Relaxed crystal structures

Zr3Cd (Pm-3m), relaxed in r2SCAN+rVV10:
{"group": "Pm-3m", "cell": {"a": 4.434}, "sites": [["Cd", "1a", 0, 0, 0], ["Zr", "3c", 0, 0.5, 0.5]]}

ThZr5Cd2 (P4/mmm), relaxed in r2SCAN+rVV10:
{"group": "P4/mmm", "cell": {"a": 4.584, "c": 8.729}, "sites": [["Cd", "1a", 0, 0, 0], ["Cd", "1b", 0, 0, 0.5], ["Th", "1c", 0.5, 0.5, 0], ["Zr", "1d", 0.5, 0.5, 0.5], ["Zr", "4i", 0, 0.5, 0.2558]]}

Th2Cd (I4/mcm), relaxed in r2SCAN+rVV10:
{"group": "I4/mcm", "cell": {"a": 7.905, "c": 5.62}, "sites": [["Cd", "4a", 0, 0, 0.25], ["Th", "8h", 0.1539, 0.6539, 0]]}

LuZr5CdIn (P4/mmm), relaxed in r2SCAN+rVV10:
{"group": "P4/mmm", "cell": {"a": 4.461, "c": 9.037}, "sites": [["Cd", "1a", 0, 0, 0], ["In", "1b", 0, 0, 0.5], ["Lu", "1c", 0.5, 0.5, 0], ["Zr", "1d", 0.5, 0.5, 0.5], ["Zr", "4i", 0, 0.5, 0.2572]]}

Mg2RuCd (Fm-3m), relaxed in r2SCAN+rVV10:
{"group": "Fm-3m", "cell": {"a": 6.443}, "sites": [["Ru", "4a", 0, 0, 0], ["Cd", "4b", 0.5, 0.5, 0.5], ["Mg", "8c", 0.25, 0.25, 0.25]]}

Zr3Cd (P4/mmm), relaxed in r2SCAN+rVV10:
{"group": "P4/mmm", "cell": {"a": 3.161, "c": 8.94}, "sites": [["Cd", "1a", 0, 0, 0], ["Zr", "1b", 0, 0, 0.5], ["Zr", "2h", 0.5, 0.5, 0.2475]]}

MgZr6Cd (P4/mmm), relaxed in r2SCAN+rVV10:
{"group": "P4/mmm", "cell": {"a": 4.452, "c": 9.098}, "sites": [["Cd", "1a", 0, 0, 0], ["Mg", "1c", 0.5, 0.5, 0], ["Zr", "1b", 0, 0, 0.5], ["Zr", "1d", 0.5, 0.5, 0.5], ["Zr", "4i", 0, 0.5, 0.2513]]}

Zr6HgCd (P4/mmm), relaxed in r2SCAN+rVV10:
{"group": "P4/mmm", "cell": {"a": 4.499, "c": 8.795}, "sites": [["Cd", "1a", 0, 0, 0], ["Hg", "1c", 0.5, 0.5, 0], ["Zr", "1b", 0, 0, 0.5], ["Zr", "1d", 0.5, 0.5, 0.5], ["Zr", "4i", 0, 0.5, 0.2451]]}

Zr4CdTl (I41/amd), relaxed in r2SCAN+rVV10:
{"group": "I4_1/amd", "origin": 1, "cell": {"a": 4.365, "c": 28.073}, "sites": [["Cd", "4a", 0, 0, 0], ["Tl", "4b", 0, 0, 0.5], ["Zr", "8e", 0, 0, 0.1661], ["Zr", "8e", 0, 0, 0.3338]]}

Zr6CdZn (P4/mmm), relaxed in PBEsol:
{"group": "P4/mmm", "cell": {"a": 4.423, "c": 8.599}, "sites": [["Cd", "1a", 0, 0, 0], ["Zn", "1c", 0.5, 0.5, 0], ["Zr", "1b", 0, 0, 0.5], ["Zr", "1d", 0.5, 0.5, 0.5], ["Zr", "4i", 0, 0.5, 0.2396]]}

Zr3Cd (I4/mmm), relaxed in PBEsol:
{"group": "I4/mmm", "cell": {"a": 4.333, "c": 9.062}, "sites": [["Cd", "2a", 0, 0, 0], ["Zr", "2b", 0, 0, 0.5], ["Zr", "4d", 0, 0.5, 0.25]]}

Zr8CuCd (P4/mmm), relaxed in PBEsol:
{"group": "P4/mmm", "cell": {"a": 4.45, "c": 21.006}, "sites": [["Cu", "1a", 0, 0, 0], ["Cu", "1c", 0.5, 0.5, 0], ["Zr", "4i", 0, 0.5, 0.0824], ["Zr", "2g", 0, 0, 0.186], ["Zr", "2h", 0.5, 0.5, 0.1866], ["Zr", "4i", 0, 0.5, 0.2923], ["Cd", "2g", 0, 0, 0.3967], ["Zr", "2h", 0.5, 0.5, 0.3988], ["Zr", "2e", 0, 0.5, 0.5]]}

Zr8CuCd (P4/mmm), relaxed in r2SCAN+rVV10:
{"group": "P4/mmm", "cell": {"a": 4.488, "c": 21.273}, "sites": [["Cu", "1a", 0, 0, 0], ["Cu", "1c", 0.5, 0.5, 0], ["Zr", "4i", 0, 0.5, 0.0815], ["Zr", "2g", 0, 0, 0.1854], ["Zr", "2h", 0.5, 0.5, 0.1858], ["Zr", "4i", 0, 0.5, 0.2922], ["Cd", "2g", 0, 0, 0.3967], ["Zr", "2h", 0.5, 0.5, 0.3993], ["Zr", "2e", 0, 0.5, 0.5]]}
